Relaxed structures from a DFT study of the gas-phase ligand exchange Nb(CH3)3Cl2 + Al(CH3)3 → Nb(CH3)4Cl + Al(CH3)2Cl

They can include metastable forms and fragments. Learned potentials proposed many of the starting structures.

A free molecule (4 C, 1 Cl, 12 H and 1 Nb atoms, singlet), relaxed in ωB97X-D3(BJ):
18
pbc="F F F"
Nb -0.384 -0.613 0.09
C 1.008 -0.218 1.69
H 0.45 -0.121 2.637
H 1.61 0.691 1.539
H 1.688 -1.082 1.778
C -0.864 0.448 -1.725
H -0.308 1.391 -1.849
H -0.654 -0.204 -2.589
H -1.944 0.674 -1.718
C 1.466 -0.902 -0.979
H 2.032 0.028 -1.144
H 2.1 -1.609 -0.418
H 1.233 -1.351 -1.96
C -1.322 1.13 0.946
H -0.727 2.051 0.839
H -1.489 0.941 2.02
H -2.303 1.284 0.466
Cl -1.594 -2.541 0.376

The products' complex (1 Al, 6 C, 2 Cl, 18 H and 1 Nb atoms, singlet), relaxed in ωB97X-D3(BJ):
28
pbc="F F F"
Nb -0.637 0.883 0.275
C -0.284 2.614 -0.942
H -0.629 3.519 -0.419
H 0.804 2.692 -1.109
H -0.782 2.554 -1.924
C -2.56 1.838 0.576
H -3.132 1.818 -0.366
H -3.129 1.281 1.338
H -2.464 2.882 0.905
C -0.278 1.61 2.26
H -0.772 1.003 3.035
H 0.812 1.577 2.436
H -0.62 2.653 2.346
Cl 0.764 -1.029 1.373
Cl 0.777 -0.055 -1.709
Al 1.726 -1.76 -0.548
C 0.924 -3.449 -1.083
H -0.177 -3.432 -1.077
H 1.243 -4.263 -0.408
H 1.244 -3.73 -2.101
C 3.638 -1.424 -0.435
H 4.132 -1.573 -1.411
H 3.855 -0.394 -0.108
H 4.125 -2.108 0.282
C -1.971 -0.716 -0.23
H -2.607 -0.963 0.635
H -2.607 -0.419 -1.079
H -1.396 -1.609 -0.513

The products' complex (1 Al, 6 C, 2 Cl, 18 H and 1 Nb atoms, singlet), relaxed in ωB97X-D3(BJ):
28
pbc="F F F"
Nb -0.7 0.921 -1.056
C 1.309 1.672 -1.076
H 1.103 2.744 -1.265
H 1.972 1.294 -1.864
H 1.807 1.57 -0.101
C -2.032 2.568 -0.653
H -2.364 3.016 -1.603
H -2.917 2.226 -0.091
H -1.528 3.342 -0.051
C -1.871 -0.871 -1.181
H -2.862 -0.428 -1.404
H -1.612 -1.58 -1.977
H -1.925 -1.404 -0.221
Cl -0.843 1.197 -3.323
Cl -0.792 0.941 1.431
Al 0.633 -0.844 1.231
C 2.309 -0.285 2.071
H 2.164 -0.136 3.155
H 3.079 -1.07 1.96
H 2.741 0.647 1.672
C -0.323 -2.376 1.985
H -1.311 -2.575 1.537
H -0.481 -2.234 3.068
H 0.274 -3.299 1.871
C 0.895 -1.084 -0.79
H 0.682 -0.776 -1.825
H 1.997 -1.026 -0.727
H 0.599 -2.148 -0.773
